Relaxed structures: amorphous Hf50Y39Si11 oxynitride with 13% N

A learned potential made each cell by melting and quenching, and DFT then relaxed it at 0 K.

A cell of the glass, with its volume free (Hf18N8O53Si4Y14), relaxed in r2SCAN+rVV10:
97
Lattice="10.9385 0 0 0 10.9385 0 0 0 10.9385" pbc="T T T"
O 10.032 7.751 0.102
O 2.359 0.367 0.374
Hf 0.752 6.577 0.378
O 4.431 5.973 0.49
N 6.184 0.481 0.567
Hf 6.087 9.278 0.728
O 9.901 3.96 1.025
Si 10.303 2.339 1.063
O 2.003 5.159 1.206
N 8.253 9.617 1.303
O 2.019 7.805 1.517
N 8.972 1.45 1.583
N 7.525 6.34 1.577
O 0.769 2.287 1.899
Hf 9.033 7.754 1.856
Hf 3.536 6.592 2.174
N 5.3 8.116 2.239
Hf 2.313 0.773 2.258
Y 7.944 4.049 2.341
Hf 5.594 1.194 2.411
O 6.074 3.106 2.381
O 10.792 6.616 2.42
O 3.628 2.295 2.559
Si 6.4 6.932 2.709
O 4.102 10.761 2.677
Y 0.869 4.427 2.907
O 1.207 10.25 3.011
Hf 8.902 10.773 2.978
Hf 1.012 8.351 3.303
O 5.316 5.84 3.354
O 9.748 8.876 3.481
N 7.026 0.191 3.65
O 2.743 5.26 3.718
O 9.756 3.611 3.805
Y 4.566 3.716 3.936
O 3.004 7.884 3.854
O 10.218 0.9 4.019
O 7.303 7.409 4.025
Y 4.66 9.315 4.194
Si 10.521 2.351 4.536
O 7.228 4.431 4.473
O 1.153 2.883 4.603
O 5.336 1.728 4.917
Si 6.664 0.772 5.207
O 0.674 7.837 5.221
Hf 6.473 6.005 5.416
O 3 10.14 5.594
Y 3.055 6.631 5.659
O 4.621 5.063 5.781
O 5.19 7.721 5.848
Y 9.399 8.13 5.808
O 5.937 10.385 5.935
O 10.19 2.457 6.116
O 7.74 1.477 6.158
Y 8.712 4.128 6.211
O 3.177 2.638 6.313
O 8.222 6.284 6.288
O 10.122 10.148 6.43
Y 4.104 0.663 6.661
Hf 1.26 3.275 6.719
O 0.041 4.963 6.677
Y 1.236 9.545 6.74
O 6.571 4.198 7.194
Hf 4.373 3.897 7.413
O 2.273 7.692 7.39
Hf 5.968 8.744 7.485
O 7.936 8.779 7.494
Y 9.344 0.856 7.59
N 2.52 4.789 7.748
O 0.736 1.726 7.879
O 10.47 7.751 7.93
Hf 0.912 6.176 8.106
O 5.112 2.004 8.209
O 8.865 3.38 8.341
O 4.793 10.125 8.277
O 5.128 7.29 8.568
O 2.15 10.46 8.673
Hf 6.821 3.025 8.857
O 7.629 1.195 9.152
Hf 8.967 8.275 9.227
Y 3.342 8.489 9.241
O 5.056 4.327 9.327
O 8.449 6.208 9.431
O 9.489 10.242 9.537
Hf 1.352 1.108 9.682
O 2.811 2.408 9.763
N 0.31 5.162 9.802
Hf 9.339 4.513 9.912
O 2.091 6.891 9.871
Y 4.427 0.619 10.022
O 7.003 8.432 10.064
Y 2.991 4.627 10.19
Y 6.283 6.079 10.216
O 10.506 1.85 10.444
O 7.415 3.944 10.589
O 4.355 9.508 10.804
Hf 8.301 0.364 10.877

A cell of the glass, with its volume free (Hf18N8O53Si4Y14), relaxed in r2SCAN+rVV10:
97
Lattice="10.9385 0 0 0 10.9385 0 0 0 10.9385" pbc="T T T"
O 8.911 2.834 0.333
O 0.329 0.8 0.589
O 3.572 4.55 0.58
O 10.481 8.696 0.658
O 4.399 7.703 0.879
Hf 4.588 0.542 0.966
O 6.498 4.809 0.996
O 6.127 2.077 1.091
Hf 1.055 9.99 1.15
N 3.185 9.966 1.221
O 1.714 7.836 1.283
O 8.034 10.045 1.381
Y 6.491 8.551 1.502
Y 10.78 2.784 1.631
Hf 10.506 6.807 1.686
O 8.48 7.218 1.745
Si 3.214 8.332 1.842
O 3.527 1.974 1.962
Y 7.772 1.004 2.104
Y 4.862 3.657 2.302
O 9.498 4.865 2.409
Hf 7.569 5.653 2.596
O 5.705 10.868 2.698
O 9.783 1.225 2.854
O 6.026 6.899 3.042
O 1.206 10.548 3.141
O 1.258 3.196 3.179
N 0.603 6.123 3.427
N 3.356 8.146 3.486
O 6.91 3.9 3.615
O 3.831 5.069 3.553
Y 2.502 1.396 3.784
O 10.205 8.928 3.876
O 7.407 1.434 4.346
Hf 1.97 4.751 4.293
Hf 10.402 10.916 4.251
Hf 4.485 6.821 4.379
O 4.894 2.315 4.545
Hf 9.954 5.221 4.476
O 8.267 6.274 4.487
Y 1.293 8.063 4.568
Hf 5.725 0.303 4.692
O 9.261 3.303 4.729
Si 7.672 3.016 4.773
O 6.365 9.292 4.953
O 3.749 0.029 5.179
Y 8.634 8.389 5.345
O 0.739 1.088 5.377
N 2.617 3.029 5.545
O 2.655 6.319 5.526
O 9.126 10.581 5.761
Si 4.233 3.044 5.88
O 10.394 7.004 5.89
N 0.446 4.61 5.965
O 4.795 4.563 6.247
O 4.71 7.456 6.318
O 1.431 9.284 6.339
O 7.287 3.163 6.353
Hf 0.889 2.648 6.595
Hf 2.596 10.697 6.801
O 6.378 0.15 6.898
Hf 5.758 9.057 6.864
Si 0.105 5.947 6.968
O 4.699 2.303 7.289
O 7.472 8.239 7.283
Y 8.509 1.062 7.415
Hf 3.456 6.089 7.47
O 1.345 6.572 7.81
O 1.767 1.253 7.927
Hf 6.062 3.902 7.857
N 4.142 10.032 7.936
O 9.877 5.545 8.017
O 10.36 2.493 8.052
O 5.638 5.858 8.281
O 2.881 4.372 8.411
Y 7.921 6.687 8.722
Hf 5.272 0.716 8.768
O 6.936 1.99 8.917
N 9.546 0.123 9.096
O 9.613 7.951 9.132
O 7.777 4.473 9.176
O 3.442 7.15 9.215
Hf 0.375 0.869 9.48
Y 10.071 4.096 9.593
O 5.2 3.716 9.724
Y 0.649 7.633 9.685
O 1.43 9.882 9.878
Y 3.673 9.169 9.96
O 3.785 1.434 10.096
Hf 3.018 3.339 10.086
Y 8.705 9.474 10.324
O 0.971 2.976 10.355
O 6.846 7.594 10.424
N 5.642 10.45 10.396
Y 5.024 6.003 10.474
Hf 7.046 3.225 10.642
O 10.83 5.834 10.925

A cell of the glass, with its volume free (Hf18N8O53Si4Y14), relaxed in r2SCAN+rVV10:
97
Lattice="10.8585 0 0 0 10.8585 0 0 0 10.8585" pbc="T T T"
Y 8.45 3.193 0.121
O 3.073 8.011 0.131
Hf 5.406 4.479 0.298
O 5.177 6.444 0.367
Y 6.786 0.304 0.484
O 5.8 2.262 0.577
O 8.684 9.98 0.6
Y 3.157 10.162 0.593
O 9.754 4.933 0.742
O 10.78 1.551 0.761
Hf 1.66 2.303 1.168
O 7.787 7.447 1.375
Hf 0.745 5.649 1.502
O 7.087 4.436 1.568
O 8.14 1.747 1.953
Y 5.518 8.021 1.964
O 5.255 10.621 1.988
O 4.375 3.863 2.068
Hf 8.507 5.714 2.202
O 2.558 0.844 2.345
O 10.298 6.766 2.507
N 1.52 3.905 2.567
O 3.489 8.963 2.703
Y 6.166 2.757 2.833
O 2.177 6.506 2.77
Si 8.761 1.119 3.324
Hf 3.306 4.897 3.336
O 4.828 6.36 3.427
O 8.52 10.372 3.376
Hf 3.929 0.051 3.514
O 9.285 4.378 3.641
Y 9.437 8.368 3.72
O 7.711 6.648 3.857
O 10.208 1.415 3.98
O 0.656 8.93 4.108
O 6.117 8.869 4.128
Hf 2.442 8.023 4.163
O 7.596 1.673 4.402
Y 0.356 3.342 4.407
N 4.785 1.608 4.648
O 6.58 4.254 4.584
Hf 5.963 7.121 4.986
O 2.845 9.99 5.008
O 3.019 4.224 5.21
Y 7.205 10.455 5.248
Hf 8.435 5.199 5.326
O 9.791 6.96 5.429
O 1.495 1.766 5.569
O 1.643 6.627 5.638
Y 0.562 10.607 5.553
O 4.047 7.527 5.652
O 9.169 9.526 5.946
Hf 3.384 2.296 6.021
Hf 6.522 2.753 6.003
O 10.594 4.707 6.053
Si 0.19 6.284 6.264
N 7.374 6.759 6.521
N 7.924 3.932 6.882
O 5.824 9.705 6.924
Y 3.664 9.442 7.022
N 7.233 1.05 7.099
O 4.879 3.364 7.07
Y 3.401 5.795 7.073
O 3.654 0.869 7.447
Hf 8.917 7.991 7.376
O 1.476 9.935 7.443
N 10.731 6.966 7.773
Y 9.103 2.195 7.95
Si 6.67 10.592 8.04
O 3.106 7.606 8.202
O 2.272 2.715 8.332
Hf 7.055 5.374 8.264
O 5.229 6.248 8.389
O 10.837 0.957 8.537
O 1.711 5.205 8.469
O 7.687 9.386 8.536
Hf 2.013 0.653 8.764
Y 4.9 2.252 9.128
O 9.696 3.804 9.193
N 8.431 6.6 9.23
O 5.9 0.325 9.328
Y 1.302 8.326 9.268
O 3.538 9.862 9.274
Si 2.243 3.978 9.368
Hf 10.334 5.646 9.378
O 9.933 8.966 9.437
N 6.642 3.911 9.629
Hf 4.53 7.74 9.727
O 8.492 1.287 9.872
O 3.791 4.14 9.882
Hf 10.093 0.054 10.317
Hf 8.112 8.326 10.41
O 1.205 10.294 10.402
O 2.905 1.472 10.532
O 0.648 6.685 10.649
O 1.353 3.949 10.731
O 6.067 8.852 10.678

A cell of the glass, with its volume free (Hf18N8O53Si4Y14), relaxed in r2SCAN+rVV10:
97
Lattice="10.5816 0 0 0 10.5816 0 0 0 10.5816" pbc="T T T"
N 8.764 5.438 0.013
O 8.145 8.023 0.029
Hf 6.194 9.057 0.181
O 3.087 1.61 0.341
N 0.749 6.597 0.404
O 0.885 3.652 0.689
O 3.812 5.543 0.828
Hf 2.834 3.612 0.985
N 6.583 4.884 1.329
Y 5.116 1.264 1.501
Y 10.376 1.917 1.542
O 8.253 2.493 1.478
O 1.777 9.162 1.521
Hf 7.977 6.537 1.553
Hf 2.324 6.928 1.673
O 9.457 10.488 1.737
O 6.083 7.541 1.848
N 6.401 10.054 1.989
O 3.753 2.617 2.546
N 2.456 4.85 2.829
Y 5.034 5.663 2.76
O 8.732 8.236 2.873
O 1.327 0.975 3.045
O 4.038 10.45 2.987
O 8.8 5.556 3.149
O 3.73 7.534 3.083
Y 0.196 9.162 3.142
Hf 7.941 10.439 3.179
Y 7.663 3.596 3.36
O 1.159 7.177 3.432
Hf 5.366 8.758 3.4
Si 2.676 0.296 3.721
O 10.007 2.965 3.653
O 6.987 1.522 3.866
Y 0.335 5.092 4.023
Hf 3.331 3.644 4.248
O 5.379 3.878 4.155
O 6.101 6.714 4.363
O 2.039 9.573 4.493
O 9.656 0.198 4.56
O 6.956 9.26 4.623
Y 8.186 7.143 4.735
Hf 2.651 7.418 4.949
O 2.922 1.309 5.002
Hf 0.475 1.845 4.98
O 1.574 3.514 5.325
O 3.722 5.613 5.255
O 9.981 8.348 5.448
O 4.3 8.776 5.351
O 7.315 3.881 5.699
Y 6.013 2.044 5.803
O 9.517 5.676 5.758
O 1.398 6.035 5.816
Y 5.686 5.361 6.202
Hf 9.616 10.018 6.487
O 0.868 0.358 6.638
O 9.945 2.275 6.583
O 7.644 0.108 6.697
O 1.874 8.325 6.685
Y 6.013 9.113 6.748
Hf 2.899 10.092 6.66
O 4.423 3.375 6.818
O 4.817 0.503 6.918
Hf 0.032 7.004 6.927
O 7.043 7.092 6.958
Y 8.75 3.934 7.253
Y 2.605 4.7 7.308
O 9.255 8.424 7.946
O 4.157 8.823 7.948
O 7.069 2.202 8.018
O 4.187 6.087 8.142
O 9.525 5.783 8.223
Si 7.699 0.73 8.26
O 1.023 3.616 8.332
O 9.372 0.553 8.382
O 2.51 0.668 8.432
Hf 0.534 1.703 8.426
O 1.342 6.348 8.512
O 6.884 4.873 8.717
Y 4.429 1.873 8.79
Hf 7.84 6.818 8.897
Si 4.247 7.557 8.957
O 9.415 3.065 9.435
O 0.893 8.958 9.406
N 7.153 10.291 9.425
O 3.501 3.891 9.49
N 5.79 7.27 9.643
Si 1.487 7.467 9.72
Hf 0.031 4.945 9.867
Hf 5.155 5.048 9.943
Y 9.485 9.695 10.136
N 3.075 7.855 10.166
O 0.583 0.808 10.297
O 5.691 2.903 10.4
Hf 7.697 3.626 10.515
Hf 2.434 10.181 10.463
O 4.529 10.244 10.494

A cell of the glass, with its volume free (Hf18N8O53Si4Y14), relaxed in r2SCAN+rVV10:
97
Lattice="10.8732 0 0 0 10.8732 0 0 0 10.8732" pbc="T T T"
O 0.111 5.065 0.124
O 3.25 4.042 0.216
Y 6.962 6.591 0.328
N 7.403 2.245 0.368
O 9.441 7.388 0.429
Si 9.043 1.887 0.524
Y 6.207 0.281 0.618
O 0.748 9.104 0.633
O 9.39 0.261 0.801
O 1.452 1.738 0.801
Hf 3.645 5.856 1.043
Hf 0.446 6.977 1.042
Hf 3.471 2.035 1.112
O 6.641 8.564 1.213
O 3.187 8.14 1.415
O 8.078 5.059 1.564
O 3.577 0.07 1.78
Hf 6.559 3.681 1.782
Y 0.711 3.773 1.779
N 5.38 5.355 1.928
O 9.677 2.398 1.999
O 1.923 5.752 2.097
O 5.25 2.063 2.151
Hf 2.015 9.569 2.245
O 2.802 3.351 2.568
O 7.075 0.064 2.721
O 10.535 5.526 2.69
Hf 9.462 0.404 2.901
O 0.907 7.944 3.044
Hf 7.201 8.899 2.997
O 9.162 9.264 2.974
O 0.487 10.796 3.445
Hf 8.744 5.42 3.498
O 7.143 3.915 3.679
Y 4.881 0.38 3.758
O 7.473 6.968 3.828
O 2.9 9.778 4.097
Si 2.954 3.29 4.168
Hf 1.462 6.177 4.171
O 3.449 6.621 4.189
O 3.058 1.659 4.363
Y 5.407 5.698 4.36
O 5.7 9.235 4.391
O 8.974 1.402 4.58
Y 10.381 8.641 4.73
O 4.383 3.771 4.811
N 1.671 4.171 4.824
O 10.225 6.499 4.947
Hf 1.829 0.331 5.256
Hf 7.701 2.712 5.331
O 8.969 4.311 5.293
O 5.82 1.737 5.363
Y 3.622 8.301 5.714
O 8.713 9.736 5.669
O 1.646 7.321 6.062
O 0.424 9.985 6.15
O 5.384 7.032 6.248
Y 6.967 8.658 6.157
O 0.732 1.788 6.33
Si 5.057 2.902 6.312
O 6.191 4.169 6.37
Y 9.666 0.55 6.713
Hf 9.493 5.605 6.721
N 2.994 10.427 6.697
Hf 1.644 3.572 6.842
O 8.103 6.963 6.779
O 3.503 2.671 6.898
O 8.287 2.127 7.126
N 0.389 5.048 7.625
O 6.122 9.914 7.668
O 3.038 5.103 7.815
O 5.565 2.286 7.89
Y 6.476 5.945 7.897
Hf 1.42 9.621 7.914
Hf 1.716 6.592 8.203
Y 4.331 0.385 8.312
O 3.007 8.216 8.264
N 8.633 4.814 8.504
O 0.224 8.064 8.521
O 10.661 10.77 8.701
O 1.489 2.866 8.892
Y 7.424 2.92 9.013
Y 4.064 3.678 9.135
O 6.953 7.786 9.163
Si 6.454 9.343 9.19
Hf 10.39 4.233 9.349
O 2.31 10.678 9.444
O 6.019 4.601 9.613
Hf 0.848 1.287 9.838
O 7.667 10.253 9.813
N 9.876 2.357 10.005
N 5.039 9.773 10.001
Y 9.689 9.247 10.241
O 4.436 1.7 10.271
O 1.941 6.801 10.312
Hf 3.511 8.469 10.297
O 4.663 6.868 10.435

A cell of the glass, with its volume free (Hf18N8O53Si4Y14), relaxed in r2SCAN+rVV10:
97
Lattice="10.8456 0 0 0 10.8456 0 0 0 10.8456" pbc="T T T"
O 6.691 2.458 0.038
O 0.245 0.595 0.456
Hf 0.313 5.204 0.466
O 6.846 5.201 0.765
Y 5.028 3.931 0.967
Y 3.395 7.001 1.092
O 4.798 0.428 1.232
Hf 9.495 8.57 1.403
O 5.342 7.973 1.451
Y 6.363 9.815 1.519
N 10.621 3.527 1.584
Y 8.416 3.584 1.647
O 10.017 6.689 1.622
N 1.871 5.29 1.94
O 2.178 1.863 2.008
O 0.558 8.907 2.044
Hf 0.863 0.07 2.312
Hf 6.749 6.655 2.376
O 4.862 5.646 2.469
O 9.579 10.61 2.611
O 7.903 8.426 2.664
O 5.598 2.724 2.772
Hf 1.241 3.664 3.014
Y 3.904 1.14 3.161
O 7.943 5.13 3.171
Y 0.775 6.893 3.183
O 2.985 7.609 3.375
O 2.495 10.334 3.436
N 8.566 2.215 3.62
O 6.3 10.817 3.551
O 0.263 1.356 3.823
Si 9.533 0.841 3.883
O 6.057 7.366 4.248
Hf 6.638 1.87 4.255
O 0.139 4.887 4.312
Hf 4.331 6.249 4.344
O 2.392 2.476 4.494
O 2.743 5.005 4.712
Hf 2.661 8.963 4.946
Y 8.954 4.25 4.95
Y 7.126 9.189 5.078
O 4.801 1.885 5.218
N 0.826 7.957 5.226
O 5.198 4.694 5.345
N 9.492 0.016 5.414
Hf 3.566 3.454 5.841
O 4.387 9.779 5.881
O 6.882 0.453 5.98
O 3.552 7.307 5.997
O 8.982 8.008 5.978
Y 1.071 1.679 6.097
O 7.311 2.979 6.06
O 7.699 5.782 6.181
Y 1.36 5.874 6.18
O 1.515 10.316 6.199
Hf 10.606 9.265 6.385
O 9.926 2.681 6.495
Hf 5.013 0.6 6.863
Hf 8.513 1.256 6.875
Si 8.823 6.689 6.908
O 1.832 3.801 6.992
O 10.081 5.631 6.968
O 3.178 1.439 7.11
Hf 6.268 4.652 7.14
O 6.708 8.947 7.42
O 4.434 3.959 7.68
Y 4.743 8.075 7.731
O 9.135 10.234 7.977
O 2.167 6.257 8.226
O 0.727 8.595 8.262
O 5.975 6.321 8.375
O 8.577 7.164 8.444
Y 2.363 10.434 8.379
O 0.664 1.082 8.493
O 6.131 1.644 8.455
Y 10.124 3.836 8.484
O 4.563 10.365 8.505
N 7.411 4.093 8.743
Hf 3.008 4.473 9.041
N 8.794 1.869 9.061
Si 1.715 7.56 9.115
Hf 7.775 9.049 9.157
Si 7.24 2.535 9.337
O 3.105 8.396 9.276
Hf 10.036 0.383 9.604
N 1.134 4.05 9.762
Hf 7.535 5.892 9.837
Hf 4.839 0.832 10.142
O 3.862 2.806 10.222
O 6.584 10.296 10.201
O 2.883 0.381 10.257
O 9.347 5.057 10.268
O 3.949 5.48 10.485
O 9.386 9.526 10.478
O 1.258 7.07 10.577
Y 1.715 2.137 10.765
O 7.67 7.737 10.84
